Relaxed structures: In0.8125Ga0.1875As/Al0.25Ga0.75As0.75Sb0.25 on InP(001)

Each layer is strained to the substrate's lattice, and an alloy is one quasirandom cell.

Bulk Al0.25Ga0.75As0.75Sb0.25, strained in its (001) plane (4 Al, 12 As, 12 Ga and 4 Sb atoms), relaxed in r2SCAN+rVV10:
32
Lattice="8.3226 0 0 0 8.3226 0 0 0 11.3351" pbc="T T T"
Ga 4.24 -0.001 0.593
Ga 8.231 0 0.643
Ga 4.18 4.161 0.678
Ga 8.299 4.159 0.72
Sb 2.109 0.003 2.084
As 6.201 0.001 2.068
As 2.114 4.161 2.072
As 6.208 4.161 2.065
Ga 6.154 2.105 3.435
Ga 6.154 6.22 3.437
Ga 2.181 2.178 3.539
Ga 2.181 6.147 3.539
As 4.202 2.114 4.952
Sb 8.294 2.119 4.951
As 4.201 6.213 4.955
Sb 8.295 6.205 4.955
Al 4.26 0.006 6.294
Ga 8.216 0.004 6.448
Ga 4.196 4.16 6.393
Al 8.312 4.158 6.585
As 6.2 0 7.848
Sb 2.102 8.32 7.831
As 2.125 4.161 7.854
As 6.21 4.164 7.857
Ga 6.221 2.1 9.22
Al 6.224 6.226 9.223
Ga 2.094 2.158 9.302
Al 2.092 6.147 9.319
As 4.186 2.106 10.627
As 8.292 2.107 10.629
As 4.19 6.214 10.62
As 8.289 6.211 10.626

A superlattice of the two layers (4 Al, 41 As, 25 Ga, 19 In and 7 Sb atoms), relaxed in r2SCAN:
96
Lattice="8.3226 0 0 0 8.3226 0 0 0 35.4011" pbc="T T T"
Ga 4.216 4.187 0.695
In 4.179 8.302 0.675
In 8.271 4.186 0.913
In 8.294 8.296 0.931
As 2.232 4.168 2.174
As 2.156 0.002 2.322
As 6.087 4.255 2.329
As 6.151 8.214 2.419
In 2.159 2.133 3.815
In 6.174 2.102 3.837
In 2.144 6.199 3.821
Ga 6.164 6.204 3.846
As 8.227 6.226 5.211
As 0.011 2.087 5.295
As 4.245 6.146 5.395
As 4.159 2.179 5.481
In 8.31 4.178 6.841
In 8.306 8.298 6.842
Ga 4.179 4.18 6.883
In 4.172 8.304 6.891
As 2.174 4.177 8.308
As 6.153 4.164 8.332
As 2.077 8.319 8.427
As 6.242 0.003 8.453
In 2.125 2.125 9.958
In 6.205 2.126 9.965
In 2.124 6.209 9.951
In 6.201 6.203 9.959
As 8.318 2.099 11.48
As 0.004 6.226 11.451
As 4.174 2.182 11.619
As 4.159 6.151 11.592
In 8.316 4.18 13.043
In 8.293 8.306 13.017
Ga 4.169 4.184 13.066
In 4.183 8.312 13.078
As 2.169 4.166 14.499
As 6.158 4.259 14.537
As 2.056 0.008 14.571
As 6.26 8.223 14.667
In 2.082 2.102 16.105
In 6.242 2.125 16.06
In 2.079 6.231 16.1
Ga 6.235 6.194 16.071
As 4.269 6.229 17.549
As 4.182 2.095 17.642
As 8.21 6.208 17.577
As 8.301 2.113 17.671
Ga 4.271 8.303 18.901
Ga 4.176 4.184 18.965
Ga 8.301 4.181 19.035
Ga 8.206 8.303 18.952
As 2.119 4.185 20.373
As 6.2 4.168 20.367
Sb 2.112 8.296 20.363
As 6.202 8.32 20.401
Ga 6.152 2.112 21.743
Ga 2.186 2.17 21.808
Ga 6.152 6.214 21.754
Ga 2.185 6.15 21.856
As 4.194 2.114 23.249
Sb 8.304 2.119 23.24
As 4.201 6.213 23.27
Sb 8.296 6.203 23.263
Al 4.258 0.009 24.596
Ga 8.218 0.007 24.744
Ga 4.192 4.157 24.698
Al 8.316 4.153 24.881
Sb 2.101 8.319 26.132
As 6.202 8.322 26.141
As 2.12 4.16 26.156
As 6.215 4.16 26.153
Ga 6.226 2.095 27.513
Al 6.227 6.225 27.516
Ga 2.092 2.158 27.6
Al 2.09 6.144 27.618
As 4.19 2.107 28.911
As 8.291 2.1 28.926
As 4.19 6.209 28.909
As 8.288 6.214 28.928
Ga 4.233 0.001 30.205
Ga 8.234 0.001 30.29
Ga 4.187 4.154 30.305
Ga 8.29 4.153 30.346
Sb 2.127 0.011 31.726
As 6.18 0.002 31.689
As 2.111 4.146 31.676
As 6.208 4.156 31.706
Ga 6.139 2.091 33.077
Ga 2.194 6.122 33.135
Ga 6.142 6.229 33.063
Ga 2.19 2.197 33.189
Sb 8.31 6.238 34.517
Sb 8.286 2.083 34.569
As 4.206 2.189 34.614
As 4.188 6.135 34.569
